Relaxed structures from a DFT study of these cases:
- the reaction Ru(tmm)(CO)3 → Ru(tmm)(CO)2* + CO (Ru(tmm)(CO)3 = tricarbonyl(trimethylenemethane)ruthenium) on amorphous Al2O3 with 7.2 OH per nm²
- the reaction O-H* + Ru(tmm)(CO)3 → O-Ru(CO)3(tmm·H)* (Ru(tmm)(CO)3 = tricarbonyl(trimethylenemethane)ruthenium) on amorphous Al2O3 with 7.2 OH per nm²
- tricarbonyl(trimethylenemethane)ruthenium adsorbed on amorphous Al2O3 with 7.2 OH per nm²

They can include metastable forms and reference structures, such as a clean host or a free molecule. Learned potentials proposed many of the starting structures, and made any amorphous part.

A slab (Al36C7H20O64Ru), relaxed in r2SCAN+rVV10 with the first 52 atoms held:
128
Lattice="10.3634 0 0 -0.0736 10.699 0 0 0 32.5" pbc="T T F"
H 0.559 4.656 6
H 9.607 0.713 6.198
H 5.632 10.403 6.731
O 0.467 5.129 6.828
O 9.748 10.666 6.761
H 9.216 6.821 7.071
O 5.081 10.394 7.52
H 5.85 3.325 7.611
H 1.074 0.032 7.696
O 8.667 6.339 7.703
O 9.895 2.857 7.856
O 7.309 9.059 7.923
O 7.394 1.112 8.008
O 5.21 2.731 8.013
O 2.407 3.369 8.13
Al 9.449 4.684 8.081
Al 1.776 5.05 8.104
O 2.843 6.349 8.106
Al 8.641 10.293 8.097
O 1.708 0.529 8.281
Al 1.059 2.227 8.485
Al 5.694 1.061 8.626
O 7.882 4.029 8.639
O 9.609 8.793 8.656
Al 8.473 2.212 8.85
Al 5.698 9.097 8.78
Al 8.071 7.672 8.858
O 3.776 9.044 9.201
Al 3.864 3.176 9.336
O 0.419 4.942 9.326
O 9.387 0.712 9.424
Al 3.141 7.388 9.432
O 4.031 1.361 9.509
O 6.329 7.542 9.528
Al 2.936 10.63 9.5
O 5.972 10.427 9.972
Al 6.879 4.149 10.114
O 0.801 2.328 10.245
O 5.134 4.168 10.174
Al 10.305 8.272 10.16
O 1.593 7.613 10.329
O 9.011 7.104 10.36
O 7.605 2.534 10.503
O 2.728 4.054 10.619
Al 0.226 0.58 10.739
O 4.096 6.629 10.674
Al 0.954 4.024 10.782
O 1.936 10.629 10.955
O 7.274 5.504 11.122
Al 5.875 6.843 11.183
O 9.971 9.604 11.252
Al 4.009 4.947 11.604
Al 5.89 10.123 11.643
Al 8.893 5.934 11.7
O 10.051 4.545 11.949
Al 8.02 1.816 12.085
Al 1.987 7.264 12.086
O 9.746 1.325 12.213
O 6.371 8.446 12.189
O 4.389 10.529 12.503
O 6.895 0.554 12.572
O 2.478 5.647 12.576
O 5.235 5.969 12.621
O 4.525 3.56 12.748
O 0.262 7.416 12.662
Al 2.551 10.391 12.69
Al 10.092 9.119 12.898
O 2.73 8.532 13.068
O 7.646 3.127 13.177
O 2.309 1.423 13.323
O 8.607 5.923 13.511
O 0.876 10.221 13.535
Al 0.397 1.199 13.715
Al 3.498 2.588 13.806
Al 6.018 3.333 13.766
Al 9.66 4.351 13.803
Al 7.059 8.498 13.869
Al 5.334 0.228 14.05
O 8.809 8.618 13.963
O 0.303 2.913 14.322
Al 2.264 5.356 14.325
Al 5.122 6.141 14.325
O 5.077 1.914 14.483
O 0.541 5.499 14.53
Al 9.955 7.028 14.461
H 1.226 3.245 14.649
O 2.654 3.741 14.794
O 6.486 7.138 14.806
O 6.61 9.982 14.778
O 9.408 0.916 14.94
O 6.038 4.708 14.914
O 3.49 6.574 14.882
Al 2.839 8.337 14.946
O 3.87 9.993 14.914
Al 7.636 5.625 15.094
O 0.973 8.034 15.173
O 8.644 4.129 15.344
Al 8.038 10.638 15.646
Al 9.133 2.501 15.872
O 8.85 6.731 15.942
H 3.86 10.109 15.881
H 0.82 8.348 16.073
O 7.588 1.538 16.347
H 8.57 7.579 16.348
H 2.951 2.078 16.441
O 2.98 8.616 16.704
O 8.49 9.397 16.774
H 6.839 1.79 16.896
H 5.02 3.36 16.928
O 10.129 2.489 17.272
H 2.933 7.856 17.285
C 3.103 1.523 17.356
H 2.457 0.671 17.532
H 0.174 3.308 17.552
H 8.864 9.648 17.619
O 2.105 5.375 17.665
C 5.087 2.817 17.863
C 4.375 1.577 18.007
C 2.501 4.454 18.224
H 5.98 2.979 18.46
Ru 3.228 2.922 19.098
C 4.403 1.017 19.323
H 3.793 0.145 19.526
H 5.3 1.126 19.92
C 1.623 2.315 19.957
O 0.687 1.908 20.469
C 3.953 3.843 20.613
O 4.42 4.369 21.514

A slab (Al36C7H20O64Ru), relaxed in r2SCAN+rVV10 with the first 52 atoms held:
128
Lattice="10.3634 0 0 -0.0736 10.699 0 0 0 32.5" pbc="T T F"
H 0.559 4.656 6
H 9.607 0.713 6.198
H 5.632 10.403 6.731
O 0.467 5.129 6.828
O 9.748 10.666 6.761
H 9.216 6.821 7.071
O 5.081 10.394 7.52
H 5.85 3.325 7.611
H 1.074 0.032 7.696
O 8.667 6.339 7.703
O 9.895 2.857 7.856
O 7.309 9.059 7.923
O 7.394 1.112 8.008
O 5.21 2.731 8.013
O 2.407 3.369 8.13
Al 9.449 4.684 8.081
Al 1.776 5.05 8.104
O 2.843 6.349 8.106
Al 8.641 10.293 8.097
O 1.708 0.529 8.281
Al 1.059 2.227 8.485
Al 5.694 1.061 8.626
O 7.882 4.029 8.639
O 9.609 8.793 8.656
Al 8.473 2.212 8.85
Al 5.698 9.097 8.78
Al 8.071 7.672 8.858
O 3.776 9.044 9.201
Al 3.864 3.176 9.336
O 0.419 4.942 9.326
O 9.387 0.712 9.424
Al 3.141 7.388 9.432
O 4.031 1.361 9.509
O 6.329 7.542 9.528
Al 2.936 10.63 9.5
O 5.972 10.427 9.972
Al 6.879 4.149 10.114
O 0.801 2.328 10.245
O 5.134 4.168 10.174
Al 10.305 8.272 10.16
O 1.593 7.613 10.329
O 9.011 7.104 10.36
O 7.605 2.534 10.503
O 2.728 4.054 10.619
Al 0.226 0.58 10.739
O 4.096 6.629 10.674
Al 0.954 4.024 10.782
O 1.936 10.629 10.955
O 7.274 5.504 11.122
Al 5.875 6.843 11.183
O 9.971 9.604 11.252
Al 4.009 4.947 11.604
Al 5.885 10.12 11.64
Al 8.892 5.935 11.7
O 10.056 4.549 11.955
Al 8.017 1.817 12.091
Al 1.988 7.267 12.084
O 9.745 1.326 12.221
O 6.375 8.451 12.194
O 4.386 10.536 12.495
O 6.881 0.555 12.579
O 2.479 5.65 12.572
O 5.234 5.974 12.622
O 0.266 7.422 12.661
Al 2.551 10.4 12.68
O 4.516 3.568 12.764
Al 10.1 9.126 12.898
O 2.731 8.535 13.061
O 7.625 3.121 13.181
O 2.307 1.439 13.283
O 8.613 5.933 13.509
O 0.883 10.227 13.532
Al 0.412 1.207 13.729
Al 3.487 2.588 13.816
Al 6.007 3.337 13.782
Al 9.68 4.367 13.811
Al 7.067 8.512 13.875
Al 5.359 0.236 14.03
O 8.819 8.621 13.965
O 0.306 2.922 14.347
Al 2.271 5.354 14.317
Al 5.125 6.149 14.326
O 5.062 1.91 14.497
O 0.551 5.518 14.537
Al 9.957 7.042 14.46
H 1.242 3.252 14.674
O 2.638 3.739 14.802
O 6.488 7.15 14.806
O 6.633 10 14.789
O 9.404 0.935 14.943
O 6.039 4.719 14.919
O 3.489 6.574 14.885
Al 2.843 8.34 14.932
O 3.928 9.951 14.901
Al 7.637 5.633 15.088
O 0.976 8.051 15.172
O 8.649 4.146 15.334
Al 8.046 10.666 15.666
Al 9.15 2.525 15.868
O 8.851 6.74 15.943
H 3.945 10.015 15.873
H 0.806 8.427 16.045
O 1.782 0.877 16.123
H 8.568 7.584 16.35
O 7.597 1.574 16.358
O 2.989 8.632 16.696
O 8.491 9.426 16.8
H 4.882 2.808 16.903
H 5.308 0.385 17.092
C 2.293 1.104 17.122
H 7.03 1.76 17.11
O 10.076 2.581 17.321
H 2.956 7.888 17.296
H 8.918 9.671 17.622
H 10.25 3.442 17.701
C 4.778 2.84 17.982
C 5.169 0.461 18.164
H 4.72 3.825 18.429
Ru 3.234 1.402 18.75
H 5.358 10.277 18.733
C 5.279 1.756 18.774
C 2.015 2.707 19.435
C 2.414 10.567 19.613
O 1.33 3.527 19.843
O 1.998 9.623 20.106
C 4.94 1.797 20.161
H 4.886 2.758 20.656
H 5.198 0.951 20.785

A slab (Al36C7H20O64Ru), relaxed in r2SCAN+rVV10 with the first 52 atoms held:
128
Lattice="10.3634 0 0 -0.0736 10.699 0 0 0 32.5" pbc="T T F"
H 0.559 4.656 6
H 9.607 0.713 6.198
H 5.632 10.403 6.731
O 0.467 5.129 6.828
O 9.748 10.666 6.761
H 9.216 6.821 7.071
O 5.081 10.394 7.52
H 5.85 3.325 7.611
H 1.074 0.032 7.696
O 8.667 6.339 7.703
O 9.895 2.857 7.856
O 7.309 9.059 7.923
O 7.394 1.112 8.008
O 5.21 2.731 8.013
O 2.407 3.369 8.13
Al 9.449 4.684 8.081
Al 1.776 5.05 8.104
O 2.843 6.349 8.106
Al 8.641 10.293 8.097
O 1.708 0.529 8.281
Al 1.059 2.227 8.485
Al 5.694 1.061 8.626
O 7.882 4.029 8.639
O 9.609 8.793 8.656
Al 8.473 2.212 8.85
Al 5.698 9.097 8.78
Al 8.071 7.672 8.858
O 3.776 9.044 9.201
Al 3.864 3.176 9.336
O 0.419 4.942 9.326
O 9.387 0.712 9.424
Al 3.141 7.388 9.432
O 4.031 1.361 9.509
O 6.329 7.542 9.528
Al 2.936 10.63 9.5
O 5.972 10.427 9.972
Al 6.879 4.149 10.114
O 0.801 2.328 10.245
O 5.134 4.168 10.174
Al 10.305 8.272 10.16
O 1.593 7.613 10.329
O 9.011 7.104 10.36
O 7.605 2.534 10.503
O 2.728 4.054 10.619
Al 0.226 0.58 10.739
O 4.096 6.629 10.674
Al 0.954 4.024 10.782
O 1.936 10.629 10.955
O 7.274 5.504 11.122
Al 5.875 6.843 11.183
O 9.971 9.604 11.252
Al 4.009 4.947 11.604
Al 5.898 10.118 11.641
Al 8.887 5.938 11.711
O 10.046 4.548 11.951
Al 8.027 1.816 12.083
Al 1.987 7.267 12.083
O 9.748 1.315 12.222
O 6.379 8.445 12.195
O 4.396 10.523 12.495
O 6.894 0.559 12.575
O 2.471 5.647 12.561
O 5.235 5.969 12.612
O 4.524 3.56 12.746
O 0.266 7.425 12.673
Al 2.557 10.387 12.697
Al 10.087 9.126 12.897
O 2.736 8.526 13.068
O 7.67 3.124 13.186
O 2.309 1.42 13.327
O 8.597 5.928 13.528
O 0.881 10.212 13.539
Al 0.405 1.193 13.723
Al 3.499 2.589 13.811
Al 6.028 3.333 13.754
Al 9.632 4.353 13.809
Al 7.062 8.492 13.88
Al 5.344 0.235 14.035
O 8.811 8.627 13.967
O 0.281 2.909 14.335
Al 2.259 5.352 14.304
Al 5.134 6.129 14.313
O 5.082 1.915 14.475
O 0.537 5.493 14.529
Al 9.96 7.029 14.46
H 1.216 3.249 14.647
O 2.626 3.733 14.776
O 6.477 7.144 14.827
O 6.607 9.984 14.783
O 6.046 4.701 14.884
O 3.501 6.56 14.859
Al 2.84 8.322 14.94
O 3.84 10.014 14.892
O 9.436 0.903 14.977
Al 7.627 5.631 15.174
O 0.998 8.017 15.201
O 8.646 4.138 15.373
Al 8.035 10.646 15.654
H 3.712 10.26 15.82
Al 9.174 2.512 15.869
O 8.877 6.758 15.947
H 0.925 8.104 16.161
O 7.598 1.566 16.332
H 8.586 7.601 16.356
O 2.912 8.496 16.722
O 8.418 9.416 16.818
H 6.87 1.809 16.904
H 2.046 4.234 17.149
H 3.752 8.432 17.176
O 4.377 1.375 17.346
O 10.178 2.55 17.274
H 2.817 5.914 17.277
O 6.614 5.542 17.483
H 9.007 9.641 17.54
H 10.259 3.402 17.705
C 2.576 4.966 17.748
C 4.378 2.399 17.865
C 5.741 4.969 17.974
Ru 4.323 4.043 18.837
H 1.739 2.874 19.175
C 2.46 4.922 19.169
H 3.601 6.744 19.434
C 2.302 3.617 19.729
C 3.36 5.784 19.873
C 5.346 3.448 20.343
H 2.324 3.504 20.806
H 3.403 5.726 20.954
O 5.924 3.11 21.27

A slab (Al36C7H20O64Ru), relaxed in r2SCAN+rVV10 with the first 52 atoms held:
128
Lattice="10.3634 0 0 -0.0736 10.699 0 0 0 32.5" pbc="T T F"
H 0.559 4.656 6
H 9.607 0.713 6.198
H 5.632 10.403 6.731
O 0.467 5.129 6.828
O 9.748 10.666 6.761
H 9.216 6.821 7.071
O 5.081 10.394 7.52
H 5.85 3.325 7.611
H 1.074 0.032 7.696
O 8.667 6.339 7.703
O 9.895 2.857 7.856
O 7.309 9.059 7.923
O 7.394 1.112 8.008
O 5.21 2.731 8.013
O 2.407 3.369 8.13
Al 9.449 4.684 8.081
Al 1.776 5.05 8.104
O 2.843 6.349 8.106
Al 8.641 10.293 8.097
O 1.708 0.529 8.281
Al 1.059 2.227 8.485
Al 5.694 1.061 8.626
O 7.882 4.029 8.639
O 9.609 8.793 8.656
Al 8.473 2.212 8.85
Al 5.698 9.097 8.78
Al 8.071 7.672 8.858
O 3.776 9.044 9.201
Al 3.864 3.176 9.336
O 0.419 4.942 9.326
O 9.387 0.712 9.424
Al 3.141 7.388 9.432
O 4.031 1.361 9.509
O 6.329 7.542 9.528
Al 2.936 10.63 9.5
O 5.972 10.427 9.972
Al 6.879 4.149 10.114
O 0.801 2.328 10.245
O 5.134 4.168 10.174
Al 10.305 8.272 10.16
O 1.593 7.613 10.329
O 9.011 7.104 10.36
O 7.605 2.534 10.503
O 2.728 4.054 10.619
Al 0.226 0.58 10.739
O 4.096 6.629 10.674
Al 0.954 4.024 10.782
O 1.936 10.629 10.955
O 7.274 5.504 11.122
Al 5.875 6.843 11.183
O 9.971 9.604 11.252
Al 4.009 4.947 11.604
Al 5.878 10.122 11.64
Al 8.893 5.929 11.704
O 10.067 4.553 11.957
Al 8.007 1.817 12.093
Al 1.993 7.278 12.079
O 9.728 1.311 12.21
O 6.367 8.452 12.192
O 4.38 10.55 12.496
O 6.869 0.557 12.584
O 2.478 5.654 12.569
O 5.237 5.972 12.617
O 0.284 7.436 12.671
Al 2.547 10.401 12.683
O 4.492 3.6 12.81
Al 10.102 9.14 12.902
O 2.752 8.532 13.062
O 7.603 3.116 13.181
O 2.293 1.449 13.281
O 8.624 5.934 13.511
O 0.896 10.237 13.526
Al 0.382 1.222 13.726
Al 3.498 2.55 13.792
Al 6.009 3.338 13.815
Al 9.702 4.351 13.832
Al 7.074 8.511 13.868
Al 5.36 0.234 14.035
O 8.822 8.614 13.955
Al 2.256 5.407 14.302
Al 5.144 6.153 14.319
O 0.215 2.889 14.372
O 5.046 1.91 14.505
O 0.555 5.524 14.548
Al 9.956 7.051 14.456
H 1.601 3.344 14.813
O 2.569 3.719 14.794
O 6.5 7.15 14.801
O 6.618 9.984 14.784
O 6.032 4.725 14.934
O 3.505 6.558 14.88
Al 2.857 8.351 14.932
O 3.898 9.982 14.898
O 9.441 0.83 14.964
Al 7.651 5.636 15.099
O 0.998 8.045 15.173
O 8.646 4.167 15.351
Al 8.02 10.666 15.676
Al 9.214 2.511 15.764
O 8.859 6.765 15.946
H 3.898 10.083 15.866
H 0.884 8.294 16.099
O 7.573 1.615 16.22
H 8.557 7.609 16.341
O 2.27 1.134 16.484
O 3.025 8.595 16.695
H 6.981 1.932 16.904
O 8.384 9.436 16.85
C 2.519 1.861 17.33
O 10.057 2.492 17.281
H 3.015 7.819 17.254
O 2.007 5.602 17.499
H 8.992 9.663 17.556
H 10.174 3.333 17.723
O 5.979 3.29 18.019
C 2.409 4.633 17.965
C 4.86 3.194 18.263
Ru 3.039 3.023 18.769
H 0.713 1.774 19.802
H 2.818 0.484 20.04
C 1.266 2.656 20.095
C 3.321 1.408 20.296
H 0.678 3.545 20.288
H 4.339 1.315 20.653
C 2.538 2.525 20.728
C 3.268 3.749 20.878
H 2.721 4.658 21.092
H 4.285 3.707 21.248

A slab (Al36C7H20O64Ru), relaxed in r2SCAN+rVV10 with the first 52 atoms held:
128
Lattice="10.3634 0 0 -0.0736 10.699 0 0 0 32.5" pbc="T T F"
H 0.559 4.656 6
H 9.607 0.713 6.198
H 5.632 10.403 6.731
O 0.467 5.129 6.828
O 9.748 10.666 6.761
H 9.216 6.821 7.071
O 5.081 10.394 7.52
H 5.85 3.325 7.611
H 1.074 0.032 7.696
O 8.667 6.339 7.703
O 9.895 2.857 7.856
O 7.309 9.059 7.923
O 7.394 1.112 8.008
O 5.21 2.731 8.013
O 2.407 3.369 8.13
Al 9.449 4.684 8.081
Al 1.776 5.05 8.104
O 2.843 6.349 8.106
Al 8.641 10.293 8.097
O 1.708 0.529 8.281
Al 1.059 2.227 8.485
Al 5.694 1.061 8.626
O 7.882 4.029 8.639
O 9.609 8.793 8.656
Al 8.473 2.212 8.85
Al 5.698 9.097 8.78
Al 8.071 7.672 8.858
O 3.776 9.044 9.201
Al 3.864 3.176 9.336
O 0.419 4.942 9.326
O 9.387 0.712 9.424
Al 3.141 7.388 9.432
O 4.031 1.361 9.509
O 6.329 7.542 9.528
Al 2.936 10.63 9.5
O 5.972 10.427 9.972
Al 6.879 4.149 10.114
O 0.801 2.328 10.245
O 5.134 4.168 10.174
Al 10.305 8.272 10.16
O 1.593 7.613 10.329
O 9.011 7.104 10.36
O 7.605 2.534 10.503
O 2.728 4.054 10.619
Al 0.226 0.58 10.739
O 4.096 6.629 10.674
Al 0.954 4.024 10.782
O 1.936 10.629 10.955
O 7.274 5.504 11.122
Al 5.875 6.843 11.183
O 9.971 9.604 11.252
Al 4.009 4.947 11.604
Al 5.897 10.121 11.644
Al 8.89 5.942 11.712
O 10.045 4.547 11.95
Al 8.029 1.816 12.082
Al 1.982 7.265 12.081
O 9.752 1.321 12.218
O 6.378 8.445 12.198
O 4.396 10.523 12.507
O 6.898 0.559 12.573
O 2.471 5.645 12.558
O 5.23 5.972 12.618
O 0.25 7.408 12.65
O 4.525 3.554 12.746
Al 2.557 10.386 12.687
Al 10.096 9.115 12.897
O 2.728 8.527 13.068
O 7.672 3.126 13.185
O 2.318 1.416 13.332
O 8.592 5.924 13.531
O 0.881 10.217 13.533
Al 0.415 1.201 13.714
Al 3.508 2.583 13.82
Al 6.029 3.333 13.752
Al 9.626 4.35 13.805
Al 7.062 8.487 13.882
O 8.814 8.63 13.972
Al 5.35 0.224 14.051
O 0.29 2.917 14.322
Al 2.257 5.344 14.295
Al 5.125 6.136 14.32
O 5.092 1.91 14.484
O 0.54 5.498 14.526
Al 9.946 7.019 14.455
H 1.219 3.252 14.643
O 2.637 3.734 14.78
O 6.477 7.141 14.831
O 6.633 9.987 14.785
O 6.034 4.7 14.886
O 3.48 6.565 14.866
Al 2.836 8.332 14.948
O 3.896 9.972 14.92
O 9.457 0.909 14.97
Al 7.619 5.623 15.191
O 0.96 8.044 15.168
O 8.643 4.126 15.371
Al 8.075 10.627 15.639
Al 9.185 2.507 15.874
O 8.88 6.744 15.944
H 0.687 8.58 15.923
H 3.871 10.109 15.883
O 7.64 1.525 16.371
H 8.612 7.583 16.372
O 3.011 8.61 16.702
O 8.564 9.398 16.772
H 6.854 1.772 16.857
H 2.25 4.177 17.205
H 3.105 5.811 17.166
O 10.204 2.572 17.268
H 2.568 8.028 17.319
O 6.788 5.484 17.429
O 4.579 1.363 17.481
H 10.331 3.444 17.643
H 8.843 9.664 17.648
C 2.809 4.938 17.736
C 4.564 2.383 18.006
C 5.936 4.924 17.969
Ru 4.524 4.072 18.901
C 2.696 5.04 19.155
H 3.915 6.835 19.246
H 1.905 3.028 19.354
C 2.498 3.797 19.835
C 3.627 5.933 19.774
C 5.539 3.545 20.441
H 2.519 3.785 20.917
H 3.673 5.975 20.855
O 6.116 3.25 21.382

A slab (Al36C7H20O64Ru), relaxed in r2SCAN+rVV10 with the first 52 atoms held:
128
Lattice="10.3634 0 0 -0.0736 10.699 0 0 0 32.5" pbc="T T F"
H 0.559 4.656 6
H 9.607 0.713 6.198
H 5.632 10.403 6.731
O 0.467 5.129 6.828
O 9.748 10.666 6.761
H 9.216 6.821 7.071
O 5.081 10.394 7.52
H 5.85 3.325 7.611
H 1.074 0.032 7.696
O 8.667 6.339 7.703
O 9.895 2.857 7.856
O 7.309 9.059 7.923
O 7.394 1.112 8.008
O 5.21 2.731 8.013
O 2.407 3.369 8.13
Al 9.449 4.684 8.081
Al 1.776 5.05 8.104
O 2.843 6.349 8.106
Al 8.641 10.293 8.097
O 1.708 0.529 8.281
Al 1.059 2.227 8.485
Al 5.694 1.061 8.626
O 7.882 4.029 8.639
O 9.609 8.793 8.656
Al 8.473 2.212 8.85
Al 5.698 9.097 8.78
Al 8.071 7.672 8.858
O 3.776 9.044 9.201
Al 3.864 3.176 9.336
O 0.419 4.942 9.326
O 9.387 0.712 9.424
Al 3.141 7.388 9.432
O 4.031 1.361 9.509
O 6.329 7.542 9.528
Al 2.936 10.63 9.5
O 5.972 10.427 9.972
Al 6.879 4.149 10.114
O 0.801 2.328 10.245
O 5.134 4.168 10.174
Al 10.305 8.272 10.16
O 1.593 7.613 10.329
O 9.011 7.104 10.36
O 7.605 2.534 10.503
O 2.728 4.054 10.619
Al 0.226 0.58 10.739
O 4.096 6.629 10.674
Al 0.954 4.024 10.782
O 1.936 10.629 10.955
O 7.274 5.504 11.122
Al 5.875 6.843 11.183
O 9.971 9.604 11.252
Al 4.009 4.947 11.604
Al 5.893 10.115 11.641
Al 8.888 5.938 11.714
O 10.051 4.547 11.953
Al 8.022 1.813 12.084
Al 1.988 7.264 12.082
O 9.747 1.323 12.214
O 6.376 8.445 12.202
O 4.39 10.529 12.494
O 6.887 0.556 12.576
O 2.478 5.647 12.569
O 5.232 5.974 12.619
O 4.52 3.559 12.743
O 0.265 7.417 12.661
Al 2.555 10.393 12.687
Al 10.094 9.12 12.898
O 2.737 8.53 13.061
O 7.659 3.125 13.176
O 2.309 1.427 13.323
O 8.603 5.923 13.532
O 0.881 10.221 13.534
Al 0.399 1.199 13.716
Al 6.025 3.339 13.748
Al 3.499 2.59 13.811
Al 9.644 4.354 13.81
Al 7.066 8.492 13.889
Al 5.355 0.231 14.03
O 8.816 8.62 13.964
O 0.302 2.911 14.34
Al 2.269 5.35 14.31
Al 5.138 6.136 14.323
O 5.084 1.914 14.47
O 0.548 5.495 14.531
Al 9.959 7.025 14.455
H 1.228 3.245 14.655
O 2.657 3.74 14.806
O 6.488 7.14 14.836
O 6.623 9.991 14.791
O 9.407 0.918 14.937
O 6.04 4.699 14.886
O 3.497 6.562 14.882
Al 2.854 8.331 14.93
O 3.886 9.995 14.899
Al 7.633 5.62 15.192
O 0.995 8.032 15.168
O 8.656 4.124 15.36
Al 8.044 10.654 15.666
Al 9.173 2.505 15.884
O 8.892 6.754 15.945
H 3.893 10.07 15.87
H 0.842 8.341 16.07
O 7.627 1.557 16.392
H 8.609 7.592 16.364
H 4.742 1.968 16.67
O 3.024 8.612 16.691
O 8.481 9.42 16.809
H 6.966 1.805 17.047
O 10.136 2.49 17.31
H 3.389 3.918 17.268
H 3.079 7.858 17.276
O 6.901 5.317 17.412
H 0.397 3.193 17.477
H 8.963 9.683 17.595
C 4.728 1.667 17.711
H 5.089 0.667 17.936
C 6.379 4.489 18.021
C 3.397 3.587 18.301
C 3.736 2.227 18.576
H 2.737 4.105 18.988
Ru 5.462 3.259 19.137
C 6.987 2.294 19.804
C 3.877 1.886 19.954
H 4.245 0.901 20.21
O 7.865 1.682 20.198
C 5.321 4.491 20.592
H 3.227 2.358 20.679
O 5.2 5.213 21.469

A slab (Al36C6H20O63Ru), relaxed in r2SCAN+rVV10 with the first 52 atoms held:
126
Lattice="10.3634 0 0 -0.0736 10.699 0 0 0 32.5" pbc="T T F"
H 0.559 4.656 6
H 9.607 0.713 6.198
H 5.632 10.403 6.731
O 0.467 5.129 6.828
O 9.748 10.666 6.761
H 9.216 6.821 7.071
O 5.081 10.394 7.52
H 5.85 3.325 7.611
H 1.074 0.032 7.696
O 8.667 6.339 7.703
O 9.895 2.857 7.856
O 7.309 9.059 7.923
O 7.394 1.112 8.008
O 5.21 2.731 8.013
O 2.407 3.369 8.13
Al 9.449 4.684 8.081
Al 1.776 5.05 8.104
O 2.843 6.349 8.106
Al 8.641 10.293 8.097
O 1.708 0.529 8.281
Al 1.059 2.227 8.485
Al 5.694 1.061 8.626
O 7.882 4.029 8.639
O 9.609 8.793 8.656
Al 8.473 2.212 8.85
Al 5.698 9.097 8.78
Al 8.071 7.672 8.858
O 3.776 9.044 9.201
Al 3.864 3.176 9.336
O 0.419 4.942 9.326
O 9.387 0.712 9.424
Al 3.141 7.388 9.432
O 4.031 1.361 9.509
O 6.329 7.542 9.528
Al 2.936 10.63 9.5
O 5.972 10.427 9.972
Al 6.879 4.149 10.114
O 0.801 2.328 10.245
O 5.134 4.168 10.174
Al 10.305 8.272 10.16
O 1.593 7.613 10.329
O 9.011 7.104 10.36
O 7.605 2.534 10.503
O 2.728 4.054 10.619
Al 0.226 0.58 10.739
O 4.096 6.629 10.674
Al 0.954 4.024 10.782
O 1.936 10.629 10.955
O 7.274 5.504 11.122
Al 5.875 6.843 11.183
O 9.971 9.604 11.252
Al 4.009 4.947 11.604
Al 5.886 10.121 11.641
Al 8.891 5.937 11.699
O 10.05 4.544 11.95
Al 8.015 1.813 12.085
Al 1.988 7.268 12.082
O 9.743 1.321 12.224
O 6.371 8.45 12.195
O 4.389 10.537 12.5
O 6.891 0.551 12.571
O 2.468 5.646 12.559
O 5.234 5.968 12.617
O 0.267 7.419 12.663
Al 2.555 10.39 12.692
O 4.51 3.568 12.771
Al 10.096 9.119 12.896
O 2.737 8.529 13.065
O 7.636 3.114 13.185
O 2.306 1.423 13.327
O 8.607 5.929 13.506
O 0.879 10.219 13.535
Al 0.405 1.198 13.722
Al 3.495 2.581 13.832
Al 6.011 3.337 13.779
Al 9.659 4.362 13.799
Al 7.064 8.516 13.878
Al 5.349 0.232 14.046
O 8.816 8.62 13.961
O 0.284 2.912 14.344
Al 2.257 5.35 14.299
Al 5.125 6.141 14.321
O 5.077 1.912 14.495
O 0.538 5.505 14.533
Al 9.956 7.039 14.466
H 1.237 3.255 14.652
O 2.6 3.729 14.781
O 6.482 7.151 14.799
O 6.637 10.011 14.788
O 6.043 4.718 14.911
O 3.485 6.549 14.865
Al 2.857 8.32 14.941
O 3.894 9.971 14.902
O 9.442 0.911 14.993
Al 7.632 5.641 15.09
O 0.984 8.04 15.181
O 8.633 4.139 15.331
Al 8.067 10.62 15.696
Al 9.151 2.521 15.841
O 8.85 6.735 15.938
H 3.885 10.115 15.865
H 0.82 8.37 16.074
H 2.286 1.52 16.178
H 8.574 7.592 16.342
O 7.668 1.533 16.438
O 3.05 8.545 16.694
O 8.48 9.324 16.758
C 2.413 0.999 17.122
H 6.998 1.768 17.082
H 2.375 10.616 17.104
O 10.113 2.859 17.267
H 2.756 3.647 17.323
H 3.016 7.789 17.279
H 10.265 3.799 17.385
H 8.819 9.473 17.647
C 3.052 1.692 18.196
C 2.856 3.101 18.255
Ru 1.054 1.801 18.706
C 0.047 0.271 19.011
H 3.238 3.647 19.109
O 9.811 9.96 19.248
C 2.923 1.019 19.467
H 2.909 10.636 19.48
C 0.474 2.68 20.27
H 3.294 1.517 20.355
O 0.198 3.177 21.27
